Relaxed surfaces of Hf3NC2 (P-3m1)

Miller indices refer to the conventional cell with roughly a = 3.3 Å, c = 16.0 Å. A slab's termination, or an adsorbate's site, needn't be the most stable one. Unless it was free, the lattice is the bulk crystal's, which may come from another functional.

A (01-14) slab (20 C, 30 Hf and 10 N atoms), relaxed in r2SCAN:
60
Lattice="3.2572 0 0 0 19.5429 0 0 0 24.284" pbc="T T F"
C 0 6.493 7.495
C 0 9.827 7.487
C 0 3.175 7.559
Hf 1.629 4.892 7.607
Hf 1.629 8.148 7.589
Hf 1.629 11.388 7.627
N 0 13.09 7.595
C 0 16.279 7.574
N 0 19.52 7.599
Hf 1.629 1.634 7.676
Hf 1.629 14.681 7.693
Hf 1.629 17.897 7.675
N 1.629 1.623 9.785
C 1.629 4.849 9.821
Hf 0 6.532 9.845
C 1.629 8.149 9.793
C 1.629 11.441 9.793
N 1.629 14.657 9.803
C 1.629 17.911 9.836
Hf 0 3.296 9.867
Hf 0 9.759 9.861
Hf 0 12.992 9.898
Hf 0 16.326 9.915
Hf 0 19.503 9.91
C 0 0 12.142
Hf 1.629 1.597 12.14
N 0 3.256 12.116
Hf 1.629 4.91 12.119
C 0 6.475 12.14
Hf 1.629 8.153 12.127
C 0 9.771 12.142
C 0 13.068 12.144
Hf 1.629 17.946 12.144
Hf 1.629 11.389 12.157
Hf 1.629 14.632 12.165
N 0 16.286 12.168
Hf 0 0.04 14.374
C 1.629 1.632 14.448
Hf 0 3.217 14.369
Hf 0 6.551 14.386
Hf 0 9.784 14.423
Hf 0 13.01 14.439
Hf 0 16.247 14.417
N 1.629 4.886 14.481
C 1.629 8.102 14.491
C 1.629 11.394 14.491
C 1.629 14.694 14.463
N 1.629 17.92 14.499
Hf 1.629 1.646 16.609
Hf 1.629 4.861 16.591
Hf 1.629 17.909 16.608
N 0 0.022 16.685
C 0 3.264 16.71
N 0 6.453 16.689
Hf 1.629 8.155 16.657
Hf 1.629 11.395 16.695
Hf 1.629 14.651 16.677
C 0 16.368 16.725
C 0 9.716 16.797
C 0 13.05 16.789

A (01-13) slab (20 C, 30 Hf and 10 N atoms), relaxed in r2SCAN with the first 22 atoms held:
60
Lattice="3.2572 0 0 -1.6286 18.0617 0 0 0 27.2684" pbc="T T F"
Hf 0 6.765 11.445
C 1.629 8.37 11.658
Hf 0 9.975 11.872
C 1.629 11.655 12.045
Hf 0 13.195 12.292
N 1.629 14.841 12.484
Hf 0 16.478 12.68
C 0 0 12.904
Hf 1.629 1.583 13.129
N 0 3.221 13.325
Hf 1.629 4.866 13.517
C 0 6.407 13.764
Hf 1.629 8.087 13.937
C 0 9.692 14.15
Hf 1.629 11.296 14.364
C 0 12.977 14.537
Hf 1.629 14.517 14.784
N 0 16.162 14.976
Hf 1.629 17.8 15.172
C 1.629 1.322 15.396
Hf 0 2.905 15.621
N 1.629 4.543 15.817
N 1.628 12.602 7.725
Hf 0 13.824 7.835
C 1.628 15.58 8.002
Hf 0 17.042 8.246
N 0 0.639 8.426
Hf 1.629 2.209 8.697
C 0 3.75 8.786
Hf 1.629 5.414 9.038
C 0 6.999 9.145
Hf 1.629 8.613 9.442
C 0 10.228 9.558
Hf 1.629 11.771 9.636
N 0 13.582 9.99
Hf 1.628 15.157 10.231
C 0 16.763 10.418
Hf 0 0.283 10.686
N 1.628 1.922 10.81
Hf 0 3.558 11.082
C 1.629 5.103 11.238
Hf 0 6.213 15.974
C 1.629 7.739 16.27
Hf 0 9.415 16.414
C 1.629 11.002 16.666
Hf 0 12.613 16.818
C 1.629 14.271 17.043
Hf 0 15.838 17.204
N 1.628 17.47 17.481
Hf 1.629 1.146 17.674
C 0 2.712 17.889
Hf 1.629 4.309 17.952
N 0 5.85 18.256
Hf 1.629 7.527 18.428
C 0 9.058 18.756
Hf 1.629 10.717 18.859
C 0 12.35 19.159
Hf 1.629 13.905 19.229
C 0 15.637 19.509
Hf 1.629 17.086 19.571
